Relaxed surfaces of SrRhOsP2 (I-4m2)

Miller indices refer to the conventional cell with roughly a = 4.0 Å, c = 11.4 Å. A slab's termination, or an adsorbate's site, needn't be the most stable one. Unless it was free, the lattice is the bulk crystal's, which may come from another functional.

A (001) slab (6 Os, 12 P, 6 Rh and 6 Sr atoms), relaxed in r2SCAN:
30
Lattice="5.6315 0 0 0 5.6315 0 0 0 33.1201" pbc="T T F"
Sr 0 0 8.116
P 2.816 0 9.425
P 0 2.816 9.425
Rh 1.411 1.411 10.685
Os 4.224 1.408 10.674
Os 1.408 4.223 10.674
Rh 4.221 4.221 10.685
P 0 0 11.874
P 2.816 2.816 11.869
Sr 2.816 0 13.621
Sr 0 2.816 13.624
P 0 0 15.348
P 2.816 2.816 15.339
Os 1.41 1.408 16.56
Rh 4.222 1.408 16.56
Rh 1.409 4.224 16.56
Os 4.222 4.224 16.56
P 2.816 0 17.781
P 0 2.816 17.772
Sr 0 0 19.496
Sr 2.816 2.816 19.499
P 0 2.816 21.246
P 2.816 0 21.251
Rh 1.411 1.405 22.436
Os 4.224 1.408 22.446
Os 1.408 4.224 22.446
Rh 4.221 4.227 22.436
P 0 0 23.695
P 2.816 2.816 23.695
Sr 0 2.816 25.005

A (001) slab (3 Os, 6 P, 3 Rh and 3 Sr atoms), relaxed in r2SCAN with the first 5 atoms held:
15
Lattice="3.982 0 0 0 3.982 0 0 0 31.3813" pbc="T T F"
Sr 1.991 1.991 13.607
P 0 0 15.345
Rh 1.991 0 16.56
Os 0 1.991 16.56
P 1.991 1.991 17.775
Sr 0 0 8.015
P 1.991 1.991 9.419
Os 1.991 0 10.677
Rh 0 1.991 10.683
P 0 0 11.896
Sr 0 0 19.571
P 1.991 1.991 21.258
Os 1.991 0 22.45
Rh 0 1.991 22.44
P 0 0 23.651
